Relaxed surfaces of MgTa2N4 (Cmcm)

Miller indices refer to the conventional cell with roughly a = 3.0 Å, b = 9.9 Å, c = 10.5 Å. A slab's termination, or an adsorbate's site, needn't be the most stable one. Unless it was free, the lattice is the bulk crystal's, which may come from another functional.

A (111) slab (16 Mg, 64 N and 32 Ta atoms), relaxed in r2SCAN+rVV10 with the first 42 atoms held:
112
Lattice="10.3198 0 0 0.8789 10.7774 0 0 0 26.0032" pbc="T T F"
N 5.112 7.089 11.035
N 10.272 7.089 11.035
Mg 0.187 1.645 11.233
Mg 5.347 1.645 11.233
Ta 3.475 10.534 11.472
Ta 8.635 10.534 11.472
N 4.281 4.234 11.614
N 9.441 4.234 11.614
Ta 0.806 8.711 11.755
Ta 5.966 8.711 11.755
Mg 3.215 6.823 11.994
Mg 8.375 6.823 11.994
N 3.45 1.379 12.193
N 8.61 1.379 12.193
Ta 2.596 3.14 12.411
Ta 7.756 3.14 12.411
N 1.791 10.586 12.587
N 6.951 10.586 12.587
N 1.611 5.176 12.664
N 6.771 5.176 12.664
N 4.281 9.238 13.002
N 9.441 9.238 13.002
N 0.912 2.521 13.34
N 6.072 2.521 13.34
N 1.611 7.889 13.416
N 6.771 7.889 13.416
Ta 5.087 4.557 13.592
Ta 10.247 4.557 13.592
N 4.233 6.319 13.811
N 9.393 6.319 13.811
Mg 4.468 0.875 14.009
Mg 9.628 0.875 14.009
Ta 2.596 9.764 14.248
Ta 7.756 9.764 14.248
N 3.402 3.464 14.39
N 8.562 3.464 14.39
Ta 5.087 7.941 14.531
Ta 10.247 7.941 14.531
Mg 2.336 6.053 14.77
Mg 7.496 6.053 14.77
N 2.571 0.609 14.968
N 7.731 0.609 14.968
N 0.201 0.102 7.715
N 2.263 3.872 7.781
N 7.523 4.026 7.803
N 1.279 7.673 7.923
N 3.76 9.48 7.878
Ta 1.487 5.717 8.122
N 6.225 7.744 8.079
N 8.867 9.221 8.065
Ta 6.574 5.786 8.18
Mg 0.928 2.137 8.405
Ta 1.997 9.361 8.602
Ta 8.907 0.165 8.736
Mg 6.337 2.457 8.727
Ta 3.585 0.265 8.847
N 5.005 5.038 8.918
N 10.157 5.209 8.895
Ta 7.23 9.213 8.943
N 4.379 2.096 9.013
Mg 9.714 7.541 9.046
Mg 4.389 7.789 9.185
N 9.383 2.142 9.282
Ta 3.355 3.806 9.349
Ta 8.598 3.93 9.395
N 6.916 0.449 9.669
N 1.964 0.584 9.744
N 2.416 5.78 9.774
N 7.533 5.854 9.824
N 5.211 10.005 10.271
N 10.354 10.039 10.326
N 1.766 3.228 10.587
N 6.908 3.26 10.6
N 2.488 8.676 10.6
N 7.707 8.581 10.702
Ta 5.865 5.238 10.888
Ta 0.73 5.258 10.886
Ta 1.794 2.439 15.117
Ta 6.978 2.46 15.115
N 6.015 9.894 15.301
N 5.935 4.438 15.403
N 0.757 4.469 15.416
N 0.914 9.799 15.403
N 3.368 8.436 15.677
N 8.511 8.47 15.732
N 5.31 1.844 16.18
N 10.427 1.917 16.23
N 10.879 7.114 16.259
N 5.927 7.248 16.334
Ta 4.245 3.767 16.608
Ta 9.488 3.892 16.654
N 3.46 5.555 16.721
Mg 9.333 10.686 16.818
Mg 3.129 0.157 16.957
N 8.464 5.601 16.99
N 2.686 2.488 17.108
N 7.838 2.66 17.085
Ta 6.492 9.262 17.061
Ta 9.258 7.432 17.156
Mg 6.506 5.241 17.276
Ta 3.936 7.533 17.267
Ta 1.405 9.114 17.401
Mg 1.595 5.561 17.598
Ta 6.269 1.912 17.823
Ta 1.036 1.981 17.881
N 4.855 9.254 17.938
N 7.497 10.731 17.924
N 1.244 0.024 18.08
N 9.962 8.995 18.126
N 5.32 3.671 18.2
N 10.58 3.826 18.222
N 2.322 7.595 18.288

A (134) slab (14 Mg, 56 N and 28 Ta atoms), relaxed in r2SCAN+rVV10:
98
Lattice="6.6907 0 0 1.4433 13.6682 0 0 0 26.4731" pbc="T T F"
N 1.692 2.335 7.382
N 6.276 6.08 7.451
N 2.846 10.827 7.662
Mg 6.467 2.396 7.932
Ta 4.528 5.215 7.926
Ta 4.641 11.533 8.109
N 4.586 3.297 8.224
N 6.643 11.911 8.221
N 2.557 5.119 8.265
N 3.57 7.924 8.627
Ta 1.85 12.541 8.582
N 3.936 13.104 8.731
Ta 2.555 3.043 8.766
Ta 0.754 5.459 8.902
Mg 5.597 7.923 8.861
Ta 2.717 9.463 9.149
N 6.461 0.723 9.153
Mg 4.341 0.477 9.418
N 7.372 9.141 9.381
N 0.506 3.601 9.701
N 5.152 5.707 9.658
N 4.642 10.461 9.773
N 1.872 11.665 10.242
N 2.504 1.578 10.334
Ta 6.623 11.124 10.264
Mg 3.38 6.641 10.42
N 1.266 6.489 10.47
Ta 5.324 4.109 10.737
Ta 0.564 1.621 10.767
N 5.96 12.849 11.014
N 3.34 4.191 11.059
N 5.365 7.794 11.148
Ta 7.42 8.264 11.149
Mg 3.801 12.897 11.076
N 2.65 8.917 11.421
N 5.216 2.108 11.527
Ta 4.472 9.758 11.9
N 6.552 10.136 11.958
N 0.479 0.084 12.072
Ta 3.225 2.633 12.169
Mg 1.463 5.126 12.176
N 6.016 5.013 12.264
Ta 5.154 0.216 12.539
N 1.255 2.706 12.619
N 3.912 11.457 12.614
Mg 1.767 11.506 12.726
N 3.341 6.298 12.845
Ta 5.329 6.834 12.815
N 3.214 0.669 13.237
N 7.281 7.503 13.237
N 4.53 8.709 13.628
Mg 6.104 3.501 13.747
Ta 2.542 8.173 13.658
Ta 1.274 1.123 13.934
N 3.959 3.55 13.859
N 6.616 12.301 13.854
N 1.855 9.994 14.209
Mg 6.408 9.881 14.297
Ta 4.646 12.374 14.304
N 5.949 1.255 14.402
N 1.319 4.871 14.515
Ta 3.399 5.249 14.573
N 2.655 12.899 14.946
N 5.221 6.09 15.052
Ta 7.141 6.743 15.324
N 2.506 7.213 15.325
Mg 4.07 2.11 15.397
N 4.531 10.816 15.414
N 1.911 2.158 15.459
Ta 2.547 10.898 15.736
Ta 7.307 13.386 15.706
N 6.605 8.518 16.003
Mg 4.491 8.366 16.053
N 5.367 13.429 16.139
N 5.999 3.342 16.231
Ta 1.248 3.883 16.209
N 3.229 4.546 16.7
N 2.719 9.3 16.815
N 7.366 11.406 16.772
Mg 2.087 0.862 17.055
N 7.19 5.866 17.092
N 6.658 0.615 17.321
Ta 5.154 5.544 17.324
Mg 2.274 7.084 17.612
Ta 7.117 9.548 17.572
N 3.935 1.903 17.742
Ta 5.316 11.964 17.708
N 4.301 7.083 17.846
Ta 6.021 2.466 17.891
N 5.314 9.888 18.208
N 3.285 11.71 18.25
N 1.228 3.096 18.252
Ta 3.231 3.474 18.364
Ta 3.343 9.792 18.547
Mg 1.404 12.61 18.541
N 5.025 4.18 18.811
N 1.595 8.927 19.022
N 6.18 12.672 19.091
